Relaxed structures: Cmc21 Rb2S3(100) on Fm-3m MgS(100)

2 cells of Rb2S3(100) on 12 of MgS(100), with [010] along [010]; the film is strained by +1.7% and −0.1% in the plane and −0.3% along its normal. The learned potential PET-MAD placed the film on the substrate, for up to three pairs of terminations. DFT then relaxed up to 6 Å on each side of the interface, with the rest of the substrate held and the rest of the film rigid, and the same atoms of each slab alone.

The interface (84 Mg, 40 Rb and 144 S atoms), relaxed in r2SCAN+rVV10:
268
Lattice="-7.3259 7.3259 0 -10.9889 -10.9889 0 0 0 50.4" pbc="T T F"
S -12.822 -5.498 7.216
S -9.159 -5.498 7.216
S -16.485 -1.835 7.216
S -12.822 -1.835 7.216
S -9.159 -1.835 7.216
S -5.496 -1.835 7.216
S -12.822 1.828 7.216
S -9.159 1.828 7.216
S -5.496 1.828 7.216
S -1.833 1.828 7.216
S -9.159 5.491 7.216
S -5.496 5.491 7.216
Mg -10.992 -7.327 7.399
Mg -7.329 -7.327 7.399
Mg -14.655 -3.664 7.399
Mg -10.992 -3.664 7.399
Mg -7.329 -3.664 7.399
Mg -3.666 -3.664 7.399
Mg -10.992 -0.001 7.399
Mg -7.329 -0.001 7.399
Mg -3.666 -0.001 7.399
Mg -0.003 -0.001 7.399
Mg -7.329 3.662 7.399
Mg -3.666 3.662 7.399
Mg -9.158 -9.158 9.827
Mg -12.82 -5.495 9.827
Mg -9.158 -5.495 9.827
Mg -5.495 -5.495 9.827
Mg -12.82 -1.832 9.827
Mg -9.158 -1.832 9.827
Mg -5.495 -1.832 9.827
Mg -1.832 -1.832 9.827
Mg -9.158 1.83 9.827
Mg -5.495 1.831 9.827
Mg -1.832 1.83 9.827
Mg -5.495 5.494 9.827
S -10.989 -7.329 9.907
S -14.652 -3.666 9.907
S -10.989 -3.666 9.907
S -7.327 -3.666 9.907
S -14.652 -0.003 9.907
S -10.989 -0.003 9.907
S -7.327 -0.003 9.907
S -3.664 -0.003 9.907
S -10.989 3.66 9.907
S -7.327 3.66 9.907
S -3.664 3.66 9.907
S -7.327 7.323 9.907
S -9.157 -9.157 12.471
Mg -10.989 -7.326 12.471
Mg -7.326 -7.326 12.471
S -12.82 -5.494 12.471
S -9.157 -5.494 12.471
S -5.494 -5.494 12.471
Mg -14.652 -3.663 12.471
Mg -10.989 -3.663 12.471
Mg -7.326 -3.663 12.471
Mg -3.663 -3.663 12.471
S -12.82 -1.832 12.471
S -9.157 -1.832 12.471
S -5.494 -1.831 12.471
S -1.831 -1.831 12.471
Mg -10.989 0 12.471
Mg -7.326 0 12.471
Mg -3.663 0 12.471
Mg 0 0 12.471
S -9.157 1.832 12.471
S -5.494 1.832 12.471
S -1.831 1.831 12.471
Mg -7.326 3.663 12.471
Mg -3.663 3.663 12.471
S -5.494 5.494 12.471
Mg -9.157 -9.157 15.061
S -10.989 -7.326 15.061
S -7.326 -7.326 15.061
Mg -12.82 -5.494 15.061
Mg -9.157 -5.494 15.061
Mg -5.494 -5.494 15.061
S -14.652 -3.663 15.061
S -10.989 -3.663 15.061
S -7.326 -3.663 15.061
S -3.663 -3.663 15.061
Mg -12.82 -1.832 15.061
Mg -9.157 -1.832 15.061
Mg -5.494 -1.831 15.061
Mg -1.831 -1.831 15.061
S -10.989 0 15.061
S -7.326 0 15.061
S -3.663 0 15.061
S 0 0 15.061
Mg -9.157 1.832 15.061
Mg -5.494 1.832 15.061
Mg -1.831 1.831 15.061
S -7.326 3.663 15.061
S -3.663 3.663 15.061
Mg -5.494 5.494 15.061
S -9.157 -9.157 17.651
Mg -10.989 -7.326 17.651
Mg -7.326 -7.326 17.651
S -12.82 -5.494 17.651
S -9.157 -5.494 17.651
S -5.494 -5.494 17.651
Mg -14.652 -3.663 17.651
Mg -10.989 -3.663 17.651
Mg -7.326 -3.663 17.651
Mg -3.663 -3.663 17.651
S -12.82 -1.832 17.651
S -9.157 -1.832 17.651
S -5.494 -1.831 17.651
S -1.832 -1.832 17.651
Mg -10.989 0 17.651
Mg -7.326 0 17.651
Mg -3.663 0 17.651
Mg 0 0 17.651
S -9.157 1.832 17.651
S -5.494 1.832 17.651
S -1.831 1.831 17.651
Mg -7.326 3.663 17.651
Mg -3.663 3.663 17.651
S -5.494 5.494 17.651
S -10.97 3.623 20.141
S -7.328 -3.663 20.201
S -14.676 -3.622 20.194
S -10.985 -3.64 20.173
S -10.98 0.009 20.228
S -3.678 0.017 20.171
S -7.312 3.641 20.228
S -3.669 3.652 20.212
Mg -9.142 5.508 20.215
Mg -12.79 -9.166 20.298
S -10.996 -7.319 20.313
S -7.329 -7.325 20.315
Mg -16.48 -5.485 20.301
Mg -12.83 -5.479 20.263
Mg -9.173 -5.509 20.315
Mg -5.508 -5.502 20.277
S -18.301 -3.67 20.289
Mg -12.828 -1.819 20.294
Mg -9.143 -1.818 20.286
Mg -5.484 -1.831 20.257
S -7.323 0.001 20.317
Mg -9.123 1.811 20.291
Mg -5.504 1.824 20.301
Mg -9.196 -9.138 20.356
Mg -11.004 -3.664 22.639
Mg -3.682 -0.017 22.627
Mg -10.96 3.615 22.574
Mg -14.604 -7.325 22.701
Mg -14.688 -3.619 22.659
Mg -7.308 -3.63 22.663
S -1.906 -1.893 22.716
Mg -10.981 0.015 22.699
Mg -7.322 3.69 22.718
S -12.89 -5.377 22.794
S -5.399 -1.893 22.818
Mg -7.286 -7.277 22.941
S -16.429 -5.542 22.928
S -9.185 -5.406 22.925
S -5.446 -5.435 22.904
S -9.19 -1.855 22.916
S -1.897 1.765 22.891
Mg -11.034 -7.27 22.981
S -16.497 -1.86 23.039
S -12.759 -1.843 22.955
Mg -7.276 -0.036 23.025
S -5.482 1.842 23.015
Mg -7.354 7.254 23.008
S -9.162 1.849 23.051
S -12.152 -7.407 25.305
S -8.122 6.042 25.291
S -7.376 -7.242 25.432
S -7.427 -0.998 25.409
Rb -4.258 -2.786 26.179
Rb -8.433 -4.252 26.358
S -13.209 1.051 26.52
Rb -2.772 1.052 26.504
Rb -13.011 -2.326 26.63
S -11.505 -6.007 26.726
Rb -9.717 -8.746 26.75
Rb -14.781 -5.958 26.786
Rb -7.523 3.219 26.806
Rb -9.953 -0.133 26.939
S -6.184 -0.133 26.866
S -7.215 6.519 27.132
S -6.608 -6.498 28.449
S -6.247 -1.496 28.429
S -11.919 -6.953 28.532
S -1.359 -1.171 28.557
S -10.447 -2.946 28.715
S -10.126 2.413 28.737
S -4.849 2.501 28.738
S -15.421 -3.349 28.779
Rb -7.446 0.892 30.347
Rb -9.31 -5.773 30.379
Rb -5.538 -3.995 30.431
S -9.262 -2.424 30.373
S -14.97 -2.135 30.427
S -3.716 3.079 30.412
Rb -6.192 5.151 30.416
Rb -11.028 -9.593 30.456
Rb -12.884 -4.567 30.502
Rb -11.68 -0.297 30.498
Rb -3.838 -0.253 30.503
S -9.518 3.444 30.462
S -15.511 -3.283 32.083
S -10.376 -2.901 32.081
S -10.016 2.212 32.083
S -4.881 2.593 32.081
S -11.843 -6.939 32.464
S -6.715 -6.563 32.464
S -6.349 -1.444 32.464
S -1.22 -1.069 32.464
Rb -9.254 -8.258 34.132
Rb -14.661 -5.871 34.135
S -11.331 -5.799 34.136
Rb -8.036 -3.978 34.133
Rb -3.76 -2.764 34.132
Rb -12.976 -2.074 34.131
Rb -9.166 -0.377 34.135
S -5.836 -0.305 34.136
S -12.891 1.269 34.132
Rb -2.541 1.516 34.133
Rb -7.482 3.42 34.131
S -7.397 6.763 34.132
S -11.848 -6.946 35.803
S -6.712 -6.564 35.801
S -6.353 -1.451 35.803
S -1.218 -1.07 35.801
S -15.506 -3.276 36.183
S -10.377 -2.9 36.184
S -10.012 2.219 36.183
S -4.883 2.594 36.184
Rb -10.998 -9.534 37.854
Rb -9.313 -5.737 37.85
Rb -12.917 -4.595 37.852
Rb -5.504 -4.04 37.854
S -9.228 -2.394 37.851
S -14.994 -2.136 37.855
Rb -11.699 -0.315 37.853
Rb -3.819 -0.243 37.85
Rb -7.423 0.899 37.852
S -3.734 3.1 37.851
S -9.499 3.358 37.855
Rb -6.204 5.179 37.853
S -15.593 -3.216 39.549
S -10.304 -2.997 39.549
S -10.099 2.278 39.549
S -4.809 2.497 39.549
S -6.763 -6.582 39.848
S -1.268 -1.088 39.848
S -11.848 -6.977 39.851
S -6.354 -1.483 39.851
Rb -14.761 -5.894 41.333
Rb -12.986 -2.171 41.321
Rb -9.267 -0.399 41.333
Rb -7.492 3.323 41.321
S -11.517 -5.71 41.486
S -6.023 -0.215 41.486
S -12.81 1.071 41.477
S -7.316 6.565 41.477
Rb -9.423 -8.18 41.868
Rb -7.951 -4.166 41.872
Rb -3.929 -2.685 41.868
Rb -2.457 1.328 41.872
S -12.211 -6.678 43.173
S -6.717 -1.184 43.173
S -13.764 0.375 43.174
S -8.269 5.87 43.174

The strained slab of Cmc21 Rb2S3(100) alone (40 Rb and 60 S atoms), relaxed in r2SCAN+rVV10:
100
Lattice="-7.3259 7.3259 0 -10.9889 -10.9889 0 0 0 32" pbc="T T F"
S -12.228 -6.706 6.988
S -6.728 -1.21 6.987
S -13.801 0.369 6.99
S -8.303 5.863 6.99
Rb -9.454 -8.194 8.263
Rb -7.967 -4.184 8.268
Rb -3.955 -2.7 8.263
Rb -2.478 1.307 8.261
S -11.534 -5.725 8.666
S -6.036 -0.23 8.668
S -12.826 1.06 8.674
S -7.332 6.556 8.675
Rb -14.775 -5.883 8.821
Rb -12.983 -2.181 8.82
Rb -9.279 -0.388 8.817
Rb -7.488 3.315 8.824
S -11.862 -6.998 10.306
S -6.779 -6.596 10.308
S -6.367 -1.506 10.305
S -1.287 -1.101 10.307
S -15.613 -3.205 10.601
S -10.305 -3.017 10.598
S -10.117 2.287 10.601
S -4.81 2.476 10.599
Rb -11.058 -9.541 12.274
Rb -9.318 -5.785 12.281
Rb -12.906 -4.583 12.297
Rb -5.561 -4.048 12.275
S -9.2 -2.413 12.28
S -15.014 -2.104 12.286
Rb -11.688 -0.313 12.295
Rb -3.824 -0.29 12.282
Rb -7.412 0.909 12.296
S -3.705 3.081 12.28
S -9.519 3.389 12.286
Rb -6.194 5.182 12.293
S -15.507 -3.281 13.948
S -10.372 -2.9 13.946
S -10.012 2.213 13.948
S -4.877 2.595 13.946
S -11.839 -6.937 14.329
S -6.711 -6.561 14.329
S -6.345 -1.443 14.329
S -1.216 -1.067 14.329
Rb -9.251 -8.257 15.997
Rb -14.657 -5.87 16
S -11.327 -5.797 16
Rb -8.032 -3.977 15.998
Rb -3.756 -2.762 15.997
Rb -12.972 -2.073 15.996
Rb -9.163 -0.375 16
S -5.833 -0.303 16
S -12.887 1.271 15.997
Rb -2.538 1.518 15.998
Rb -7.478 3.422 15.996
S -7.393 6.765 15.997
S -11.844 -6.944 17.668
S -6.709 -6.563 17.666
S -6.349 -1.45 17.668
S -1.214 -1.068 17.666
S -15.502 -3.274 18.048
S -10.374 -2.898 18.049
S -10.008 2.22 18.048
S -4.879 2.596 18.049
Rb -10.994 -9.533 19.719
Rb -9.309 -5.736 19.715
Rb -12.914 -4.594 19.717
Rb -5.5 -4.038 19.719
S -9.225 -2.392 19.716
S -14.99 -2.135 19.72
Rb -11.695 -0.314 19.718
Rb -3.815 -0.241 19.715
Rb -7.419 0.901 19.717
S -3.73 3.102 19.716
S -9.496 3.36 19.72
Rb -6.2 5.181 19.718
S -15.589 -3.214 21.414
S -10.3 -2.995 21.414
S -10.095 2.28 21.414
S -4.806 2.499 21.414
S -11.844 -6.976 21.716
S -6.759 -6.581 21.713
S -6.35 -1.481 21.716
S -1.265 -1.086 21.713
Rb -14.757 -5.892 23.198
Rb -12.982 -2.17 23.186
Rb -9.263 -0.397 23.198
Rb -7.488 3.325 23.186
S -12.806 1.072 23.341
S -7.312 6.567 23.341
S -11.513 -5.708 23.351
S -6.019 -0.213 23.351
Rb -9.419 -8.178 23.733
Rb -7.948 -4.165 23.737
Rb -3.925 -2.684 23.733
Rb -2.453 1.33 23.737
S -12.207 -6.676 25.038
S -6.713 -1.182 25.038
S -13.76 0.377 25.039
S -8.265 5.871 25.039
